Relaxed structures from a DFT study of Ru(acac)3 adsorbed on Ru(0001) precovered with 1.3 acac per nm²

They can include metastable forms and reference structures, such as a clean host or a free molecule. Learned potentials proposed many of the starting structures, and made any amorphous part.

A slab (C25H35O10Ru101, net moment 0.3 μB), relaxed in rev-vdW-DF2 with the first 50 atoms held:
171
Lattice="13.5531 0 0 -6.7765 11.7373 0 0 0 27.5" pbc="T T F"
Ru 0 1.565 6
Ru 2.711 1.565 6
Ru 5.421 1.565 6
Ru 8.132 1.565 6
Ru 10.842 1.565 6
Ru -1.355 3.912 6
Ru 1.355 3.912 6
Ru 4.066 3.912 6
Ru 6.777 3.912 6
Ru 9.487 3.912 6
Ru -2.711 6.26 6
Ru 0 6.26 6
Ru 2.711 6.26 6
Ru 5.421 6.26 6
Ru 8.132 6.26 6
Ru -4.066 8.607 6
Ru -1.355 8.607 6
Ru 1.355 8.607 6
Ru 4.066 8.607 6
Ru 6.776 8.607 6
Ru -5.421 10.955 6
Ru -2.711 10.955 6
Ru 0 10.955 6
Ru 2.711 10.955 6
Ru 5.421 10.955 6
Ru 1.355 0.782 8.138
Ru 4.066 0.782 8.138
Ru 6.777 0.782 8.138
Ru 9.487 0.782 8.138
Ru 12.198 0.782 8.138
Ru 0 3.13 8.138
Ru 2.711 3.13 8.138
Ru 5.421 3.13 8.138
Ru 8.132 3.13 8.138
Ru 10.843 3.13 8.138
Ru -1.355 5.477 8.138
Ru 1.355 5.477 8.138
Ru 4.066 5.477 8.138
Ru 6.777 5.477 8.138
Ru 9.487 5.477 8.138
Ru -2.711 7.825 8.138
Ru 0 7.825 8.138
Ru 2.711 7.825 8.138
Ru 5.421 7.825 8.138
Ru 8.132 7.825 8.138
Ru -4.066 10.172 8.138
Ru -1.355 10.172 8.138
Ru 1.355 10.172 8.138
Ru 4.066 10.172 8.138
Ru 6.777 10.172 8.138
Ru 4.072 3.917 10.244
Ru 0.004 1.556 10.291
Ru 2.709 1.572 10.271
Ru 5.431 1.565 10.278
Ru 8.118 1.567 10.261
Ru 10.846 1.565 10.273
Ru -1.363 3.913 10.274
Ru 1.364 3.907 10.267
Ru 6.777 3.916 10.253
Ru 9.479 3.915 10.27
Ru -2.709 6.252 10.282
Ru 0.006 6.264 10.298
Ru 2.704 6.255 10.288
Ru 5.416 6.257 10.287
Ru 8.141 6.25 10.271
Ru -4.063 8.615 10.26
Ru -1.351 8.6 10.257
Ru 1.353 8.611 10.275
Ru 4.053 8.609 10.268
Ru 6.775 8.61 10.267
Ru -5.412 10.956 10.285
Ru -2.717 10.964 10.254
Ru 0.015 10.962 10.262
Ru 2.719 10.956 10.284
Ru 5.428 10.953 10.277
Ru 4.092 0.796 12.313
Ru 9.482 0.8 12.303
Ru 5.39 3.132 12.312
Ru 10.872 3.115 12.304
Ru -1.367 5.491 12.32
Ru 4.066 5.468 12.331
Ru 6.728 5.476 12.31
Ru 2.73 7.803 12.328
Ru 5.424 7.807 12.342
Ru 8.112 7.787 12.31
Ru -2.758 7.86 12.325
Ru 6.79 10.088 12.341
Ru -1.373 10.191 12.302
Ru 1.38 0.801 12.371
Ru 6.777 0.824 12.405
Ru 12.204 0.765 12.392
Ru 2.714 3.087 12.378
Ru -0.023 3.173 12.362
Ru 8.152 3.164 12.417
Ru 1.377 5.448 12.356
Ru 9.48 5.45 12.385
Ru -4.02 10.124 12.372
Ru 1.356 10.15 12.378
Ru 4.094 10.202 12.374
Ru -0.008 7.828 12.451
O -3.089 9.051 14.057
C 6.003 9.546 14.319
C -1.802 9.595 14.313
O 12.18 0.177 14.398
O 1.51 1.317 14.394
C 8.933 2.591 14.354
C 1.973 2.664 14.37
C 0.863 3.672 14.35
C 8.348 3.984 14.426
H 1.275 4.718 14.415
O 9.217 5.011 14.393
H 5.553 8.511 14.375
O 1.137 9.851 14.375
C 4.917 10.576 14.366
O 7.172 0.972 14.523
C -0.83 8.479 14.484
H 10.004 2.615 14.637
H -0.957 5.598 14.586
H 7.763 7.52 14.631
C 0.577 8.655 14.59
C 8.184 1.523 15.033
H 6.622 5.158 14.984
H 2.382 7.495 14.971
H -1.247 7.589 14.971
C -0.355 3.587 15.129
H 3.53 3.924 15.178
C 7.189 9.562 15.161
H -2.649 11.376 15.186
H 3.878 2.177 15.288
H 6.425 3.413 15.295
C 7.146 4.242 15.31
H -2.257 4.614 15.342
H 3.519 9.266 15.311
H 2.993 10.945 15.303
C 3.086 2.936 15.375
C -1.18 4.824 15.351
C 1.398 7.7 15.428
C 7.889 8.264 15.447
C 3.867 10.299 15.417
C -1.865 10.633 15.41
H -0.902 11.146 15.517
H 0.882 6.743 15.575
H -4.595 8.425 15.623
Ru 0.078 0.719 15.748
O -0.741 2.556 15.775
O -5.934 10.582 15.783
H 7.494 4.411 16.347
H -0.921 5.255 16.336
H 7.433 7.81 16.346
C 8.56 1.183 16.445
H 2.688 2.912 16.403
H 1.575 8.164 16.416
H -2.131 10.14 16.366
H 4.3 10.434 16.421
H 9.653 1.174 16.57
H 8.131 0.218 16.744
O 1.495 1.111 17.114
H 8.162 1.974 17.107
O 12.301 0.296 17.201
C 1.413 0.871 18.371
C 12.553 0.255 18.461
H 3.472 0.4 18.704
H 3.064 2.099 18.983
H 4.097 10.755 18.975
C 0.252 0.473 19.051
C 2.704 1.069 19.123
H 10.612 0.752 19.221
C 4.578 11.683 19.322
H 0.322 0.353 20.131
H 2.594 0.868 20.195
H 4.846 11.578 20.379

A slab (C25H35O10Ru101, net moment 0.4 μB), relaxed in rev-vdW-DF2 with the first 50 atoms held:
171
Lattice="13.5531 0 0 -6.7765 11.7373 0 0 0 27.5" pbc="T T F"
Ru 0 1.565 6
Ru 2.711 1.565 6
Ru 5.421 1.565 6
Ru 8.132 1.565 6
Ru 10.842 1.565 6
Ru -1.355 3.912 6
Ru 1.355 3.912 6
Ru 4.066 3.912 6
Ru 6.777 3.912 6
Ru 9.487 3.912 6
Ru -2.711 6.26 6
Ru 0 6.26 6
Ru 2.711 6.26 6
Ru 5.421 6.26 6
Ru 8.132 6.26 6
Ru -4.066 8.607 6
Ru -1.355 8.607 6
Ru 1.355 8.607 6
Ru 4.066 8.607 6
Ru 6.776 8.607 6
Ru -5.421 10.955 6
Ru -2.711 10.955 6
Ru 0 10.955 6
Ru 2.711 10.955 6
Ru 5.421 10.955 6
Ru 1.355 0.782 8.138
Ru 4.066 0.782 8.138
Ru 6.777 0.782 8.138
Ru 9.487 0.782 8.138
Ru 12.198 0.782 8.138
Ru 0 3.13 8.138
Ru 2.711 3.13 8.138
Ru 5.421 3.13 8.138
Ru 8.132 3.13 8.138
Ru 10.843 3.13 8.138
Ru -1.355 5.477 8.138
Ru 1.355 5.477 8.138
Ru 4.066 5.477 8.138
Ru 6.777 5.477 8.138
Ru 9.487 5.477 8.138
Ru -2.711 7.825 8.138
Ru 0 7.825 8.138
Ru 2.711 7.825 8.138
Ru 5.421 7.825 8.138
Ru 8.132 7.825 8.138
Ru -4.066 10.172 8.138
Ru -1.355 10.172 8.138
Ru 1.355 10.172 8.138
Ru 4.066 10.172 8.138
Ru 6.777 10.172 8.138
Ru 0.017 1.565 10.259
Ru 2.696 1.569 10.274
Ru 5.417 1.574 10.263
Ru 8.142 1.576 10.255
Ru 10.829 1.559 10.258
Ru -1.35 3.913 10.274
Ru 1.344 3.901 10.283
Ru 4.064 3.907 10.263
Ru 6.77 3.923 10.274
Ru 9.476 3.911 10.278
Ru -2.711 6.264 10.282
Ru -0.011 6.265 10.281
Ru 2.707 6.261 10.274
Ru 5.42 6.256 10.257
Ru 8.122 6.269 10.273
Ru -4.054 8.603 10.283
Ru -1.353 8.608 10.301
Ru 1.351 8.593 10.299
Ru 4.053 8.616 10.255
Ru 6.798 8.604 10.255
Ru 0.002 10.949 10.274
Ru -5.415 10.952 10.253
Ru -2.702 10.956 10.273
Ru 2.7 10.974 10.272
Ru 5.417 10.957 10.284
Ru 4.042 0.835 12.308
Ru 12.164 0.817 12.328
Ru 2.736 3.141 12.314
Ru 8.137 3.144 12.324
Ru 5.395 3.158 12.311
Ru 10.784 3.156 12.313
Ru 1.315 5.429 12.345
Ru -1.417 5.464 12.322
Ru 4.012 5.478 12.347
Ru 9.507 5.456 12.324
Ru -2.701 7.789 12.329
Ru 5.418 7.86 12.302
Ru 1.409 10.158 12.333
Ru 4.087 10.197 12.309
Ru 6.762 10.184 12.346
Ru 6.729 0.822 12.371
Ru 9.437 0.762 12.428
Ru -0.048 3.076 12.372
Ru -0.003 7.807 12.394
Ru 2.772 7.777 12.357
Ru 8.14 7.809 12.381
Ru -4.032 10.175 12.356
Ru -1.32 10.195 12.378
Ru 1.38 0.762 12.451
Ru 6.769 5.482 12.45
O -0.634 1.769 14.119
H 0.494 4.989 14.09
O 3.763 6.704 14.08
C 5.054 7.242 14.313
H 6.447 10.959 14.303
C -6.081 11.453 14.259
C 8.744 0.059 14.432
C 6.141 0.309 14.415
C 0.583 1.179 14.4
O 8.001 7.557 14.422
O 1.761 10.392 14.402
O -0.936 10.684 14.417
C 7.485 0.819 14.485
C 6.046 6.14 14.487
O -4.074 10.188 14.476
H 4.055 0.912 14.596
C 7.449 6.355 14.613
O 0.29 7.872 14.558
H 1.945 5.931 14.829
H 7.575 1.827 14.905
H 5.654 5.233 14.968
H 9.325 5.35 15.04
C 0.901 5.606 14.98
C -5.071 10.697 15.038
C 5.037 1.086 15.092
H 5.227 2.17 15.094
H 1.636 2.924 15.102
H 4.228 9.045 15.18
H 3.994 11.687 15.189
C 0.033 6.776 15.26
C 9.82 0.445 15.434
H 9.998 1.531 15.425
H 7.867 4.372 15.4
C 8.288 5.386 15.416
C 5.016 8.304 15.392
C 1.375 1.916 15.453
H 5.99 8.805 15.459
Ru 0.292 9.617 15.644
H 2.308 1.394 15.701
H 0.862 4.867 15.793
H 4.938 0.713 16.128
C -0.969 6.703 16.217
H 0.767 2.01 16.373
H 4.789 7.831 16.367
H 9.513 0.134 16.45
H 8.322 5.743 16.463
C -5.246 10.468 16.508
H -1.22 5.705 16.582
H 7.837 9.477 16.638
O -1.274 9.005 16.743
H -3.795 7.72 16.811
C -1.674 7.788 16.784
O 1.535 8.566 16.819
O 0.277 11.202 16.881
H -4.264 10.435 17.002
H -5.896 11.221 16.971
C -2.963 7.549 17.516
H -3.039 6.517 17.882
C 1.861 8.916 18.011
C 0.751 11.169 18.076
H 7.702 1.548 18.367
H 3.766 8 18.383
H -3.067 8.256 18.35
H 2.382 6.903 18.53
C 1.49 10.118 18.641
C 2.727 7.924 18.744
C 7.257 0.68 18.877
H 6.172 0.858 18.929
H 1.83 10.255 19.667
H 2.724 8.099 19.826
H 7.661 0.617 19.894

A slab (C25H35O10Ru101), relaxed in rev-vdW-DF2 with the first 50 atoms held:
171
Lattice="13.5531 0 0 -6.7765 11.7373 0 0 0 27.5" pbc="T T F"
Ru 0 1.565 6
Ru 2.711 1.565 6
Ru 5.421 1.565 6
Ru 8.132 1.565 6
Ru 10.842 1.565 6
Ru -1.355 3.912 6
Ru 1.355 3.912 6
Ru 4.066 3.912 6
Ru 6.777 3.912 6
Ru 9.487 3.912 6
Ru -2.711 6.26 6
Ru 0 6.26 6
Ru 2.711 6.26 6
Ru 5.421 6.26 6
Ru 8.132 6.26 6
Ru -4.066 8.607 6
Ru -1.355 8.607 6
Ru 1.355 8.607 6
Ru 4.066 8.607 6
Ru 6.776 8.607 6
Ru -5.421 10.955 6
Ru -2.711 10.955 6
Ru 0 10.955 6
Ru 2.711 10.955 6
Ru 5.421 10.955 6
Ru 1.355 0.782 8.138
Ru 4.066 0.782 8.138
Ru 6.777 0.782 8.138
Ru 9.487 0.782 8.138
Ru 12.198 0.782 8.138
Ru 0 3.13 8.138
Ru 2.711 3.13 8.138
Ru 5.421 3.13 8.138
Ru 8.132 3.13 8.138
Ru 10.843 3.13 8.138
Ru -1.355 5.477 8.138
Ru 1.355 5.477 8.138
Ru 4.066 5.477 8.138
Ru 6.777 5.477 8.138
Ru 9.487 5.477 8.138
Ru -2.711 7.825 8.138
Ru 0 7.825 8.138
Ru 2.711 7.825 8.138
Ru 5.421 7.825 8.138
Ru 8.132 7.825 8.138
Ru -4.066 10.172 8.138
Ru -1.355 10.172 8.138
Ru 1.355 10.172 8.138
Ru 4.066 10.172 8.138
Ru 6.777 10.172 8.138
Ru 4.069 3.914 10.246
Ru -0.008 1.558 10.28
Ru 2.711 1.571 10.262
Ru 5.411 1.567 10.278
Ru 8.138 1.564 10.298
Ru 10.841 1.561 10.29
Ru -1.364 3.909 10.283
Ru 1.35 3.904 10.29
Ru 6.782 3.905 10.272
Ru 9.491 3.911 10.299
Ru -2.698 6.256 10.259
Ru -0.008 6.261 10.256
Ru 2.706 6.264 10.26
Ru 5.429 6.266 10.262
Ru 8.122 6.256 10.263
Ru -4.07 8.599 10.254
Ru -1.349 8.597 10.277
Ru 1.361 8.601 10.267
Ru 4.064 8.598 10.263
Ru 6.779 8.603 10.283
Ru -5.423 10.959 10.288
Ru -2.722 10.962 10.285
Ru 0.014 10.964 10.274
Ru 2.715 10.969 10.286
Ru 5.417 10.952 10.266
Ru 1.405 0.795 12.339
Ru 6.717 0.783 12.345
Ru -0.018 3.148 12.323
Ru 8.122 3.174 12.323
Ru 10.861 3.163 12.345
Ru -1.325 5.451 12.325
Ru 1.358 5.459 12.33
Ru 4.097 5.489 12.305
Ru 6.744 5.466 12.332
Ru 9.478 5.486 12.34
Ru -2.705 7.785 12.319
Ru 5.43 7.783 12.319
Ru 8.116 7.785 12.323
Ru -4.055 10.113 12.335
Ru 1.344 10.149 12.341
Ru 4.082 10.134 12.315
Ru -1.344 10.156 12.29
Ru 6.79 10.152 12.333
Ru 4.058 0.723 12.433
Ru 12.223 0.776 12.434
Ru 2.699 3.191 12.394
Ru 5.434 3.169 12.425
Ru 0.01 7.843 12.371
Ru 2.721 7.754 12.378
Ru 9.419 0.855 12.508
O -4.071 7.082 14.017
O 5.424 0.879 14.078
O 2.63 0.973 14.08
O 1.076 9.705 14.318
C 5.371 2.236 14.393
C 2.738 2.334 14.353
C 1.887 7.413 14.443
C 0.7 8.335 14.374
H 7.013 9.882 14.415
O -3.692 9.963 14.357
O 4.33 10.278 14.354
C 5.288 11.263 14.425
C 10.335 1.429 14.503
C 4.079 2.9 14.461
H 1.548 6.347 14.46
O 9.24 0.628 14.633
C 11.706 0.898 14.559
H 10.955 3.486 14.91
H 0.692 2.578 14.994
H 9.189 3.216 14.954
H 4.112 3.849 15
H 4.215 5.967 15.003
C 6.575 10.744 15
H 12.428 1.536 15.076
H -6.211 11.522 15.098
H 7.359 2.155 15.202
C 10.162 2.768 15.189
H 7.829 5.546 15.239
C 9.155 7.201 15.291
H -1.217 8.793 15.272
C 6.39 2.614 15.442
C 1.706 2.812 15.355
H -0.727 7.082 15.411
C -0.363 8.121 15.44
H 6.5 3.704 15.514
H 1.766 3.899 15.498
C 2.884 7.577 15.487
Ru 2.603 10.489 15.457
C -3.765 9.623 15.575
C 8.598 5.962 15.914
C 3.733 6.405 15.896
H 9.389 5.201 16.006
C -4.209 8.356 16.035
H 6.346 10.286 15.981
O 3.065 8.648 16.146
H 1.861 2.312 16.331
H 10.216 2.595 16.284
H -2.314 10.995 16.301
H 6.068 2.226 16.427
H 3.114 5.626 16.372
H 0.056 8.335 16.442
H -3.977 11.561 16.456
H 4.509 6.732 16.599
C -3.334 10.673 16.566
O 1.047 10.812 16.691
O 3.924 11.217 16.794
H 8.166 6.154 16.905
H -4.393 8.267 17.107
H -3.356 10.313 17.602
C 1.126 11.444 17.804
C 10.382 0.058 17.896
H 5.879 0.416 17.871
H 12.132 1.291 18.046
C 9.079 0.21 18.391
C -0.19 11.614 18.519
C 11.558 0.591 18.675
H -0.63 10.625 18.721
H 5.459 11.5 18.934
H 8.972 0.723 19.345
H 6.697 0.421 19.464
H 11.25 1.103 19.594

A slab (C25H35O10Ru101, net moment 0.2 μB), relaxed in rev-vdW-DF2 with the first 50 atoms held:
171
Lattice="13.5531 0 0 -6.7765 11.7373 0 0 0 27.5" pbc="T T F"
Ru 0 1.565 6
Ru 2.711 1.565 6
Ru 5.421 1.565 6
Ru 8.132 1.565 6
Ru 10.842 1.565 6
Ru -1.355 3.912 6
Ru 1.355 3.912 6
Ru 4.066 3.912 6
Ru 6.777 3.912 6
Ru 9.487 3.912 6
Ru -2.711 6.26 6
Ru 0 6.26 6
Ru 2.711 6.26 6
Ru 5.421 6.26 6
Ru 8.132 6.26 6
Ru -4.066 8.607 6
Ru -1.355 8.607 6
Ru 1.355 8.607 6
Ru 4.066 8.607 6
Ru 6.776 8.607 6
Ru -5.421 10.955 6
Ru -2.711 10.955 6
Ru 0 10.955 6
Ru 2.711 10.955 6
Ru 5.421 10.955 6
Ru 1.355 0.782 8.138
Ru 4.066 0.782 8.138
Ru 6.777 0.782 8.138
Ru 9.487 0.782 8.138
Ru 12.198 0.782 8.138
Ru 0 3.13 8.138
Ru 2.711 3.13 8.138
Ru 5.421 3.13 8.138
Ru 8.132 3.13 8.138
Ru 10.843 3.13 8.138
Ru -1.355 5.477 8.138
Ru 1.355 5.477 8.138
Ru 4.066 5.477 8.138
Ru 6.777 5.477 8.138
Ru 9.487 5.477 8.138
Ru -2.711 7.825 8.138
Ru 0 7.825 8.138
Ru 2.711 7.825 8.138
Ru 5.421 7.825 8.138
Ru 8.132 7.825 8.138
Ru -4.066 10.172 8.138
Ru -1.355 10.172 8.138
Ru 1.355 10.172 8.138
Ru 4.066 10.172 8.138
Ru 6.777 10.172 8.138
Ru 4.069 3.92 10.239
Ru 0.013 10.955 10.245
Ru -0.002 1.56 10.287
Ru 2.715 1.561 10.271
Ru 5.41 1.568 10.262
Ru 8.133 1.578 10.289
Ru 10.84 1.558 10.271
Ru -1.369 3.912 10.284
Ru 1.357 3.904 10.269
Ru 6.787 3.917 10.278
Ru 9.479 3.917 10.273
Ru -2.716 6.268 10.28
Ru 0.001 6.269 10.299
Ru 2.705 6.258 10.288
Ru 5.412 6.26 10.285
Ru 8.13 6.252 10.289
Ru -4.062 8.601 10.275
Ru -1.342 8.596 10.255
Ru 1.348 8.595 10.265
Ru 4.053 8.606 10.257
Ru 6.762 8.611 10.271
Ru 2.718 10.95 10.276
Ru -5.428 10.952 10.288
Ru -2.721 10.958 10.254
Ru 5.432 10.951 10.273
Ru 6.806 0.77 12.299
Ru 9.447 0.755 12.31
Ru 5.392 3.123 12.297
Ru 10.855 3.097 12.33
Ru -1.368 5.477 12.316
Ru 4.031 5.481 12.321
Ru 2.69 7.832 12.328
Ru 5.367 7.814 12.326
Ru 8.139 7.812 12.339
Ru -4.059 10.172 12.322
Ru -1.348 10.213 12.328
Ru 1.369 10.167 12.312
Ru 1.366 0.809 12.364
Ru 4.126 0.772 12.383
Ru 12.197 0.77 12.374
Ru 2.705 3.096 12.356
Ru -0.013 3.181 12.355
Ru 1.377 5.449 12.367
Ru 6.725 5.476 12.355
Ru 9.474 5.465 12.373
Ru -2.702 7.824 12.369
Ru -0.011 7.834 12.434
Ru 6.79 10.087 12.383
Ru 4.06 10.23 12.378
Ru 8.098 3.1 12.462
C -2.403 9.68 14.166
O 4.583 0.331 14.343
O 1.513 1.348 14.339
C 1.991 2.693 14.337
C 0.864 3.688 14.349
C 5.598 9.638 14.325
H -3.498 9.918 14.345
O 12.089 0.308 14.417
H 11.09 2.852 14.365
C 9.04 3.719 14.389
H 1.293 4.735 14.383
O 9.35 5.027 14.375
O -0.731 7.902 14.352
H 8.464 7.98 14.376
H 5.087 8.655 14.449
C 4.676 10.787 14.403
C -1.591 10.871 14.449
O 6.448 5.307 14.469
C -2.03 8.271 14.484
C 7.653 3.26 14.613
C 6.963 9.57 14.815
C 10.121 2.828 14.946
H 6.811 7.401 14.861
H 9.818 1.778 15.022
H -1.714 5.063 14.986
C 7.549 8.197 15.008
H 7.59 2.297 15.13
C 6.721 4.252 15.103
H 2.735 11.425 15.129
H 3.491 3.954 15.204
H 0.272 11.616 15.229
H 3.852 2.197 15.33
H 3.028 9.683 15.257
C 3.061 2.956 15.384
C -0.168 3.619 15.367
H 0.058 9.846 15.412
O -5.952 10.529 15.412
C 3.503 10.672 15.361
C -0.455 10.816 15.438
H -3.126 6.664 15.512
Ru 0.174 0.657 15.689
C -0.908 4.873 15.721
H -0.253 5.755 15.695
C -2.703 7.66 15.701
H 10.429 3.193 15.942
O -0.471 2.564 16.01
H 7.953 8.119 16.032
H -3.496 8.319 16.075
H 2.62 2.936 16.397
H 3.846 10.816 16.397
C 6.147 4.079 16.479
H -1.94 7.573 16.493
H -0.865 10.982 16.453
H 5.748 3.061 16.604
H -1.379 4.77 16.708
H 5.357 4.816 16.667
O 1.712 0.82 16.962
O 12.487 0.048 17.155
H 6.953 4.208 17.221
C 1.71 0.406 18.174
H -2.999 11.604 18.29
C 6.07 11.536 18.364
C 3.056 0.482 18.85
H 3.428 1.518 18.821
H 4.514 10.142 18.858
C -6.184 11.66 18.876
H 10.927 0.086 19.274
C 4.951 11.069 19.26
H 3.019 0.141 19.89
H -6.031 11.376 19.916
H 5.291 10.888 20.286

A slab (C25H35O10Ru101), relaxed in rev-vdW-DF2 with the first 50 atoms held:
171
Lattice="13.5531 0 0 -6.7765 11.7373 0 0 0 27.5" pbc="T T F"
Ru 0 1.565 6
Ru 2.711 1.565 6
Ru 5.421 1.565 6
Ru 8.132 1.565 6
Ru 10.842 1.565 6
Ru -1.355 3.912 6
Ru 1.355 3.912 6
Ru 4.066 3.912 6
Ru 6.777 3.912 6
Ru 9.487 3.912 6
Ru -2.711 6.26 6
Ru 0 6.26 6
Ru 2.711 6.26 6
Ru 5.421 6.26 6
Ru 8.132 6.26 6
Ru -4.066 8.607 6
Ru -1.355 8.607 6
Ru 1.355 8.607 6
Ru 4.066 8.607 6
Ru 6.776 8.607 6
Ru -5.421 10.955 6
Ru -2.711 10.955 6
Ru 0 10.955 6
Ru 2.711 10.955 6
Ru 5.421 10.955 6
Ru 1.355 0.782 8.138
Ru 4.066 0.782 8.138
Ru 6.777 0.782 8.138
Ru 9.487 0.782 8.138
Ru 12.198 0.782 8.138
Ru 0 3.13 8.138
Ru 2.711 3.13 8.138
Ru 5.421 3.13 8.138
Ru 8.132 3.13 8.138
Ru 10.843 3.13 8.138
Ru -1.355 5.477 8.138
Ru 1.355 5.477 8.138
Ru 4.066 5.477 8.138
Ru 6.777 5.477 8.138
Ru 9.487 5.477 8.138
Ru -2.711 7.825 8.138
Ru 0 7.825 8.138
Ru 2.711 7.825 8.138
Ru 5.421 7.825 8.138
Ru 8.132 7.825 8.138
Ru -4.066 10.172 8.138
Ru -1.355 10.172 8.138
Ru 1.355 10.172 8.138
Ru 4.066 10.172 8.138
Ru 6.777 10.172 8.138
Ru 2.719 10.96 10.229
Ru 8.135 1.55 10.268
Ru 0.003 1.554 10.255
Ru 2.715 1.562 10.279
Ru 5.417 1.574 10.299
Ru 10.842 1.569 10.251
Ru -1.351 3.929 10.275
Ru 1.347 3.917 10.269
Ru 4.065 3.922 10.274
Ru 6.777 3.913 10.28
Ru 9.492 3.921 10.288
Ru -2.72 6.252 10.257
Ru -0.005 6.253 10.272
Ru 2.727 6.268 10.299
Ru 5.423 6.264 10.276
Ru 8.136 6.279 10.3
Ru -4.078 8.603 10.282
Ru -1.358 8.606 10.284
Ru 1.364 8.593 10.268
Ru 4.068 8.604 10.28
Ru 6.779 8.604 10.279
Ru -5.416 10.949 10.269
Ru -2.711 10.955 10.272
Ru -0.021 10.962 10.26
Ru 5.418 10.966 10.269
Ru 1.321 0.772 12.302
Ru 12.188 0.789 12.301
Ru -0.034 3.087 12.348
Ru 2.668 3.093 12.317
Ru 8.177 3.14 12.317
Ru 10.818 3.148 12.326
Ru 9.507 5.436 12.332
Ru 1.324 5.471 12.337
Ru 6.825 5.47 12.341
Ru -2.67 7.788 12.336
Ru -0.037 7.834 12.305
Ru 5.403 7.815 12.312
Ru -1.344 10.143 12.308
Ru 1.323 10.13 12.335
Ru -4.083 10.165 12.337
Ru 4.071 10.205 12.317
Ru 6.737 10.209 12.34
Ru 4.069 0.766 12.446
Ru 6.83 0.754 12.364
Ru 9.478 0.792 12.389
Ru 5.452 3.148 12.372
Ru -1.317 5.462 12.444
Ru 4.072 5.485 12.378
Ru 2.708 7.871 12.401
Ru 8.1 7.824 12.485
H -2.666 11.564 14.04
C 2.403 10.793 14.178
O 0.959 5.361 14.326
C 8.709 0.456 14.426
O 7.366 0.69 14.35
C 4.013 2.101 14.362
O 2.765 2.668 14.354
C -0.413 4.971 14.407
H 6.816 5.862 14.411
H -2.418 8.021 14.419
O 2.379 8.388 14.365
C 1.668 9.535 14.433
O -4.282 10.009 14.38
O 6.389 10.103 14.435
H 3.504 10.65 14.369
C 5.186 2.938 14.517
H -1.654 3.19 14.469
C -0.574 3.472 14.45
C 5.226 4.36 14.508
O 4.143 5.186 14.508
C -4.507 8.706 14.471
C 7.724 8.146 14.699
C 4.079 0.702 14.847
H 6.07 2.43 14.914
C -3.357 7.912 15.031
C 6.583 8.973 14.987
H 12.474 0.936 15.097
C 6.46 5.015 15.052
H -3.589 6.849 15.147
H 7.287 4.307 15.186
H 7.755 7.212 15.259
H -0.092 8.62 15.255
H -0.1 10.419 15.309
H 3.176 0.427 15.406
H 5.006 0.505 15.401
H 9.225 2.307 15.414
Ru 2.423 4.394 15.407
H 4.686 8.1 15.448
C 0.519 9.519 15.413
C 0.077 2.72 15.505
H -0.958 6.761 15.517
H 10.442 1.016 15.608
C 9.367 1.224 15.552
C -1.053 5.672 15.595
H -2.114 5.398 15.671
H 0.474 0.658 15.921
C -0.39 1.336 15.854
H 6.196 5.493 16.015
H -3.071 8.347 16.009
C 5.554 8.531 15.989
O 1.011 3.19 16.228
H 0.917 9.477 16.444
H 8.901 0.928 16.512
H -0.535 5.353 16.518
H 5.182 9.415 16.53
O 2.188 6.006 16.571
O 3.691 3.541 16.724
H 5.931 7.782 16.697
H 12.667 1.348 16.839
H 2.802 8.42 17.404
C 2.933 6.295 17.57
C 4.22 4.153 17.725
H 6.023 2.995 17.806
C 3.928 5.464 18.124
C 2.663 7.649 18.176
C 5.224 3.329 18.488
H 1.614 7.705 18.504
H 4.736 2.422 18.877
H 4.463 5.846 18.993
H 3.319 7.86 19.029
H 5.669 3.884 19.322
